Relaxed structures: GaS on Mo0.5W0.5Se2

In the stack, the two sheets are strained by up to about 3% to share a cell.

The stack (Ga26Mo8S26Se32W8), relaxed in r2SCAN+rVV10:
100
Lattice="13.0589 0 0 6.5295 11.31 0 0 0 25.4467" pbc="T T F"
Se 3.266 1.884 6.989
Se 6.529 1.884 6.989
Se 9.793 1.886 6.987
Se 13.06 1.884 6.985
Se 4.897 4.713 6.987
Se 8.162 4.714 6.987
Se 11.427 4.714 6.985
Se 14.693 4.713 6.986
Se 6.529 7.539 6.99
Se 9.795 7.539 6.989
Se 13.059 7.54 6.991
Se 16.323 7.539 6.989
Se 8.162 10.366 6.984
Se 11.427 10.367 6.987
Se 14.689 10.368 6.986
Se 17.955 10.367 6.983
W 1.634 2.832 8.663
W 4.898 2.833 8.668
W 8.161 2.835 8.665
W 11.429 2.834 8.661
Mo 3.265 5.65 8.667
Mo 6.529 5.65 8.668
Mo 9.795 5.65 8.667
Mo 13.061 5.65 8.666
W 8.161 8.486 8.665
W 11.426 8.488 8.668
W 14.691 8.49 8.667
W 17.954 8.488 8.664
Mo 6.529 11.303 8.659
Mo 9.794 11.303 8.665
Mo 13.058 11.306 8.667
Mo 16.322 11.307 8.661
Se 3.264 1.879 10.342
Se 6.531 1.886 10.345
Se 9.798 1.889 10.336
Se 13.061 1.881 10.332
Se 4.897 4.712 10.35
Se 8.164 4.714 10.348
Se 11.433 4.712 10.344
Se 14.693 4.709 10.345
Se 6.525 7.541 10.343
Se 9.794 7.539 10.346
Se 13.06 7.54 10.347
Se 16.321 7.543 10.345
Se 8.157 10.364 10.34
Se 11.424 10.366 10.349
Se 14.691 10.372 10.345
Se 17.952 10.371 10.336
S 5.835 0.459 13.863
S 9.349 1.326 13.871
S 12.865 2.202 13.875
S 3.325 3.074 13.865
S 6.837 3.939 13.864
S 10.35 4.809 13.867
S 13.867 5.682 13.863
S 4.33 6.549 13.864
S 7.847 7.42 13.863
S 11.361 8.292 13.861
S 14.877 9.155 13.864
S 18.395 10.028 13.873
S 8.853 10.906 13.87
Ga 0.312 0.171 14.925
Ga 3.828 1.042 14.925
Ga 7.339 1.909 14.925
Ga 10.856 2.78 14.924
Ga 14.374 3.654 14.923
Ga 4.83 4.522 14.923
Ga 8.345 5.389 14.922
Ga 11.86 6.261 14.921
Ga 15.377 7.129 14.923
Ga 5.836 7.998 14.924
Ga 9.352 8.868 14.923
Ga 12.866 9.74 14.925
Ga 16.382 10.608 14.924
Ga 0.31 0.171 17.369
Ga 3.827 1.043 17.37
Ga 7.343 1.91 17.37
Ga 10.857 2.78 17.369
Ga 14.375 3.65 17.369
Ga 4.831 4.522 17.369
Ga 8.346 5.39 17.369
Ga 11.86 6.26 17.368
Ga 15.377 7.127 17.369
Ga 5.835 8 17.37
Ga 9.349 8.871 17.37
Ga 12.867 9.739 17.371
Ga 16.383 10.608 17.369
S 5.834 0.459 18.429
S 9.351 1.329 18.429
S 12.866 2.198 18.428
S 3.326 3.071 18.43
S 6.839 3.94 18.43
S 10.355 4.809 18.43
S 13.87 5.68 18.429
S 4.327 6.551 18.43
S 7.844 7.42 18.43
S 11.361 8.291 18.43
S 14.877 9.158 18.429
S 18.391 10.031 18.429
S 8.848 10.903 18.429
